Relaxed structures from a DFT study of Ti at the coincidence interface of Rh(111) with Ti-terminated TiN(111)

They can include metastable forms and reference structures, such as a clean host or a free molecule. Learned potentials proposed many of the starting structures, and made any amorphous part.

A slab (N39Rh96Ti53, net moment 11 μB), relaxed in r2SCAN with the first 42 atoms held:
188
Lattice="10.7495 0 0 -5.3747 9.3093 0 0 0 33.36" pbc="T T F"
N -0.822 3.368 12.535
N 2.042 4.051 12.544
N -2.903 5.515 12.544
N -0.008 6.21 12.513
N 2.861 6.926 12.535
N -2.062 8.337 12.535
N 0.837 9.066 12.544
N 9.095 0.505 12.559
N 1.25 1.18 12.559
N 4.157 1.887 12.59
N 7.029 2.67 12.59
N 4.915 4.766 12.59
N 5.756 7.637 12.559
Ti 10.742 0.004 13.714
Ti 2.906 0.68 13.732
Ti 5.868 1.401 13.734
Ti 8.7 2.19 13.732
Ti 0.792 2.842 13.739
Ti 3.639 3.526 13.734
Ti 6.594 4.394 13.734
Ti -1.244 5.057 13.727
Ti 1.609 5.716 13.727
Ti 4.495 6.453 13.732
Ti -3.324 7.202 13.739
Ti -0.388 7.858 13.727
Ti 2.509 8.586 13.739
Rh -0.04 1.537 15.825
Rh -0.008 6.21 15.833
Rh 4.056 8.519 15.825
Rh -4.039 8.576 15.825
Rh 8.003 1.464 15.874
Rh 2.625 1.646 15.874
Rh -1.332 3.81 15.857
Rh 1.386 3.95 15.861
Rh -2.662 6.133 15.861
Rh 5.472 6.212 15.874
Rh 2.733 6.264 15.857
Rh 1.253 8.548 15.861
Rh -1.425 8.557 15.857
Rh 5.28 1.582 15.988
Rh 6.731 3.795 15.988
Rh 4.089 3.945 15.988
Ti 4.141 1.921 4.44
Ti 0.004 0.007 6.489
Ti 2.915 0.747 6.53
Ti 5.744 1.45 6.536
Ti 8.669 2.15 6.496
Ti 0.857 2.857 6.485
Ti 3.722 3.547 6.536
Ti 6.579 4.274 6.49
Ti -1.25 5.016 6.49
Ti 1.652 5.731 6.495
Ti 4.537 6.438 6.494
Ti -3.316 7.17 6.494
Ti -0.433 7.92 6.486
Ti 2.465 8.608 6.492
N 7.449 0.96 7.634
N -0.416 1.681 7.612
N 8.258 3.825 7.616
N 0.406 4.536 7.611
N 3.295 5.269 7.634
N 6.194 5.965 7.616
N -1.661 6.69 7.612
N 1.228 7.406 7.612
N 4.126 8.121 7.613
N -3.737 8.823 7.631
N 4.54 0.245 7.674
N 2.477 2.389 7.673
N 5.367 3.107 7.677
Ti 9.098 0.484 8.834
Ti 1.227 1.189 8.843
Ti -0.833 3.348 8.829
Ti 2.054 4.07 8.843
Ti -2.906 5.494 8.828
Ti -0.009 6.213 8.824
Ti 2.882 6.932 8.836
Ti 5.774 7.634 8.834
Ti -2.08 8.35 8.844
Ti 0.833 9.074 8.844
Ti 4.13 1.914 8.906
Ti 7.033 2.632 8.852
Ti 4.949 4.786 8.853
N 10.741 0.001 10.095
N 2.885 0.71 10.107
N 5.79 1.439 10.115
N 8.683 2.158 10.095
N 0.824 2.866 10.09
N 3.712 3.587 10.115
N 6.603 4.301 10.103
N -1.249 5.017 10.08
N 1.643 5.738 10.086
N 4.531 6.451 10.098
N -3.324 7.156 10.09
N -0.421 7.882 10.086
N 2.476 8.606 10.093
Ti -0.413 1.682 11.341
Ti 0.412 4.54 11.349
Ti -1.665 6.68 11.349
Ti 4.117 8.126 11.338
Ti -3.729 8.827 11.339
Ti 4.551 0.234 11.365
Ti 7.445 0.97 11.356
Ti 2.474 2.376 11.364
Ti 5.369 3.109 11.391
Ti 8.261 3.837 11.358
Ti 3.29 5.248 11.357
Ti 6.18 5.977 11.358
Ti 1.228 7.408 11.35
Rh 1.329 0.796 18.114
Rh 6.672 0.759 18.148
Rh 9.39 0.765 18.114
Rh 0.009 3.123 18.119
Rh 2.682 3.154 18.148
Rh -1.328 5.418 18.137
Rh 6.751 5.411 18.149
Rh 1.34 5.463 18.137
Rh -2.689 7.741 18.119
Rh -0.032 7.752 18.137
Rh 2.659 7.769 18.119
Rh 5.386 7.763 18.114
Rh 3.984 0.775 18.155
Rh 5.368 3.108 18.191
Rh 8.081 3.075 18.154
Rh 4.04 5.474 18.155
Rh 2.666 0 20.321
Rh 5.35 0.003 20.332
Rh 8.053 0.007 20.318
Rh 10.743 0.005 20.309
Rh -1.338 2.321 20.32
Rh 1.341 2.333 20.318
Rh 4.016 2.336 20.34
Rh 6.713 2.323 20.34
Rh 8.067 4.644 20.332
Rh 0.004 4.656 20.323
Rh 2.689 4.676 20.331
Rh 5.376 4.665 20.34
Rh -1.357 6.979 20.323
Rh 1.335 6.997 20.323
Rh 4.029 7.003 20.32
Rh 6.712 6.983 20.318
Rh -0.002 1.554 22.526
Rh 2.679 1.553 22.529
Rh 5.369 1.554 22.532
Rh 8.063 1.553 22.529
Rh -1.343 3.881 22.524
Rh 1.34 3.884 22.523
Rh 4.026 3.886 22.532
Rh 6.717 3.883 22.532
Rh -2.691 6.21 22.523
Rh -0.004 6.211 22.52
Rh 2.683 6.216 22.524
Rh 5.371 6.216 22.529
Rh -4.038 8.537 22.526
Rh -1.352 8.536 22.524
Rh 1.339 8.538 22.523
Rh 4.028 8.541 22.526
Rh 1.337 0.779 24.71
Rh 4.023 0.78 24.706
Rh 6.712 0.78 24.706
Rh 9.401 0.78 24.71
Rh -0.004 3.107 24.706
Rh 2.68 3.108 24.706
Rh 5.369 3.108 24.708
Rh 8.058 3.107 24.706
Rh -1.349 5.434 24.703
Rh 1.338 5.437 24.703
Rh 4.025 5.437 24.706
Rh 6.713 5.436 24.706
Rh -2.695 7.761 24.706
Rh -0.008 7.762 24.703
Rh 2.68 7.765 24.706
Rh 5.368 7.764 24.71
Rh -0.002 0.005 26.864
Rh 2.686 0.003 26.862
Rh 5.372 0.004 26.859
Rh 8.059 0.006 26.862
Rh -1.344 2.333 26.862
Rh 1.344 2.332 26.862
Rh 4.03 2.331 26.861
Rh 6.717 2.332 26.861
Rh -2.689 4.659 26.859
Rh -0.001 4.66 26.858
Rh 2.686 4.66 26.86
Rh 5.372 4.659 26.861
Rh -1.346 6.985 26.858
Rh 1.341 6.987 26.858
Rh 4.028 6.987 26.862
Rh 6.715 6.985 26.862

A slab (N39Rh96Ti53, net moment 6.7 μB), relaxed in r2SCAN with the first 42 atoms held:
188
Lattice="10.7495 0 0 -5.3747 9.3093 0 0 0 33.36" pbc="T T F"
N -0.822 3.368 12.535
N 2.042 4.051 12.544
N -2.903 5.515 12.544
N -0.008 6.21 12.513
N 2.861 6.926 12.535
N -2.062 8.337 12.535
N 0.837 9.066 12.544
N 9.095 0.505 12.559
N 1.25 1.18 12.559
N 4.157 1.887 12.59
N 7.029 2.67 12.59
N 4.915 4.766 12.59
N 5.756 7.637 12.559
Ti 10.742 0.004 13.714
Ti 2.906 0.68 13.732
Ti 5.868 1.401 13.734
Ti 8.7 2.19 13.732
Ti 0.792 2.842 13.739
Ti 3.639 3.526 13.734
Ti 6.594 4.394 13.734
Ti -1.244 5.057 13.727
Ti 1.609 5.716 13.727
Ti 4.495 6.453 13.732
Ti -3.324 7.202 13.739
Ti -0.388 7.858 13.727
Ti 2.509 8.586 13.739
Rh -0.04 1.537 15.825
Rh -0.008 6.21 15.833
Rh 4.056 8.519 15.825
Rh -4.039 8.576 15.825
Rh 8.003 1.464 15.874
Rh 2.625 1.646 15.874
Rh -1.332 3.81 15.857
Rh 1.386 3.95 15.861
Rh -2.662 6.133 15.861
Rh 5.472 6.212 15.874
Rh 2.733 6.264 15.857
Rh 1.253 8.548 15.861
Rh -1.425 8.557 15.857
Rh 5.28 1.582 15.988
Rh 6.731 3.795 15.988
Rh 4.089 3.945 15.988
Ti 4.134 1.923 4.444
Ti 0.008 0.007 6.489
Ti 2.914 0.747 6.538
Ti 5.744 1.449 6.542
Ti 8.669 2.151 6.494
Ti 0.859 2.858 6.48
Ti 3.722 3.548 6.543
Ti 6.578 4.271 6.484
Ti -1.25 5.016 6.486
Ti 1.651 5.731 6.494
Ti 4.535 6.435 6.493
Ti -3.316 7.17 6.493
Ti -0.435 7.922 6.48
Ti 2.464 8.611 6.492
N 7.449 0.961 7.633
N -0.416 1.68 7.611
N 8.258 3.825 7.614
N 0.406 4.537 7.61
N 3.294 5.268 7.633
N 6.193 5.966 7.614
N -1.662 6.689 7.611
N 1.228 7.407 7.61
N 4.126 8.121 7.611
N -3.737 8.822 7.629
N 4.54 0.245 7.676
N 2.476 2.389 7.676
N 5.367 3.107 7.68
Ti 9.096 0.484 8.834
Ti 1.227 1.19 8.845
Ti -0.832 3.347 8.826
Ti 2.053 4.07 8.845
Ti -2.907 5.494 8.826
Ti -0.009 6.215 8.822
Ti 2.883 6.931 8.835
Ti 5.774 7.636 8.834
Ti -2.081 8.35 8.845
Ti 0.833 9.074 8.846
Ti 4.13 1.914 8.907
Ti 7.033 2.632 8.853
Ti 4.949 4.786 8.855
N 10.741 0.001 10.095
N 2.885 0.71 10.108
N 5.79 1.439 10.116
N 8.684 2.158 10.095
N 0.824 2.867 10.09
N 3.712 3.588 10.116
N 6.604 4.302 10.103
N -1.249 5.017 10.079
N 1.643 5.739 10.085
N 4.531 6.452 10.097
N -3.324 7.156 10.09
N -0.421 7.881 10.085
N 2.476 8.605 10.092
Ti -0.413 1.682 11.34
Ti 0.411 4.54 11.348
Ti -1.665 6.679 11.348
Ti 1.228 7.408 11.349
Ti 4.117 8.126 11.338
Ti -3.729 8.826 11.34
Ti 4.551 0.234 11.365
Ti 7.445 0.97 11.357
Ti 2.474 2.377 11.364
Ti 5.37 3.109 11.392
Ti 8.261 3.837 11.357
Ti 3.29 5.248 11.358
Ti 6.18 5.977 11.357
Rh 1.329 0.796 18.114
Rh 6.672 0.759 18.148
Rh 9.39 0.765 18.114
Rh 0.009 3.123 18.119
Rh 2.682 3.154 18.148
Rh -1.328 5.418 18.137
Rh 6.751 5.411 18.149
Rh 1.34 5.463 18.137
Rh -2.689 7.741 18.119
Rh -0.032 7.752 18.137
Rh 2.659 7.769 18.119
Rh 5.386 7.763 18.114
Rh 3.984 0.775 18.155
Rh 5.368 3.108 18.191
Rh 8.081 3.075 18.154
Rh 4.04 5.474 18.155
Rh 2.666 0 20.321
Rh 5.35 0.003 20.332
Rh 8.053 0.007 20.318
Rh 10.743 0.005 20.309
Rh -1.338 2.321 20.32
Rh 1.341 2.333 20.318
Rh 4.016 2.336 20.34
Rh 6.713 2.323 20.34
Rh 8.067 4.644 20.332
Rh 0.004 4.656 20.323
Rh 2.689 4.676 20.331
Rh 5.376 4.665 20.34
Rh -1.357 6.979 20.323
Rh 1.335 6.997 20.323
Rh 4.029 7.003 20.32
Rh 6.712 6.983 20.318
Rh -0.002 1.554 22.526
Rh 2.679 1.553 22.529
Rh 5.369 1.554 22.532
Rh 8.063 1.553 22.529
Rh -1.343 3.881 22.524
Rh 1.34 3.884 22.523
Rh 4.026 3.886 22.532
Rh 6.717 3.883 22.532
Rh -2.691 6.21 22.523
Rh -0.004 6.211 22.52
Rh 2.683 6.216 22.524
Rh 5.371 6.216 22.529
Rh -4.038 8.537 22.526
Rh -1.352 8.536 22.524
Rh 1.339 8.538 22.523
Rh 4.028 8.541 22.526
Rh 1.337 0.779 24.71
Rh 4.023 0.78 24.706
Rh 6.712 0.78 24.706
Rh 9.401 0.78 24.71
Rh -0.004 3.107 24.706
Rh 2.68 3.108 24.706
Rh 5.369 3.108 24.708
Rh 8.058 3.107 24.706
Rh -1.349 5.434 24.703
Rh 1.338 5.437 24.703
Rh 4.025 5.437 24.706
Rh 6.712 5.436 24.706
Rh -2.695 7.761 24.706
Rh -0.008 7.762 24.703
Rh 2.68 7.765 24.706
Rh 5.368 7.764 24.71
Rh -0.002 0.005 26.864
Rh 2.686 0.003 26.862
Rh 5.372 0.004 26.859
Rh 8.059 0.006 26.862
Rh -1.344 2.333 26.862
Rh 1.344 2.332 26.862
Rh 4.03 2.331 26.861
Rh 6.717 2.332 26.861
Rh -2.689 4.659 26.859
Rh -0.001 4.66 26.858
Rh 2.686 4.66 26.86
Rh 5.372 4.659 26.861
Rh -1.346 6.985 26.858
Rh 1.341 6.987 26.858
Rh 4.028 6.987 26.862
Rh 6.715 6.985 26.862
